Relaxed structures from a DFT study of a 3-layer stack of MoS2 in AbA BaB AbA stacking; sites lettered from the bottom, anions in capitals

They can include metastable forms, forms that only their symmetry keeps from distorting, and reference structures, such as a clean host or a free molecule. Many lattices were held, and may come from another functional.

A free-standing sheet (3 Mo and 6 S atoms), relaxed in r2SCAN+rVV10:
9
Lattice="2.7463 -1.5856 0 2.7463 1.5856 0 0 0 30" pbc="T T F"
S 0 0 7.206
Mo 1.831 0 8.764
S 0 0 10.323
S 1.831 0 13.441
Mo 0 0 15
S 1.831 0 16.559
S 0 0 19.677
Mo 1.831 0 21.236
S 0 0 22.794

A free-standing sheet (3 Mo and 6 S atoms), relaxed in rev-vdW-DF2:
9
Lattice="2.7394 -1.5816 0 2.7394 1.5816 0 0 0 30" pbc="T T F"
S 0 0 7.238
Mo 1.826 0 8.809
S 0 0 10.382
S 1.826 0 13.427
Mo 0 0 15
S 1.826 0 16.573
S 0 0 19.618
Mo 1.826 0 21.191
S 0 0 22.762

A free-standing sheet (3 Mo and 6 S atoms), relaxed in optB86b-vdW:
9
Lattice="2.7376 -1.5805 0 2.7376 1.5805 0 0 0 30" pbc="T T F"
S 0 0 7.225
Mo 1.825 0 8.796
S 0 0 10.369
S 1.825 0 13.427
Mo 0 0 15
S 1.825 0 16.573
S 0 0 19.631
Mo 1.825 0 21.204
S 0 0 22.775

A free-standing sheet (3 Mo and 6 S atoms), relaxed in LDA:
9
Lattice="2.7023 -1.5602 0 2.7023 1.5602 0 0 0 30" pbc="T T F"
S 0 0 7.398
Mo 1.802 0 8.954
S 0 0 10.514
S 1.802 0 13.441
Mo 0 0 15
S 1.802 0 16.559
S 0 0 19.486
Mo 1.802 0 21.046
S 0 0 22.602
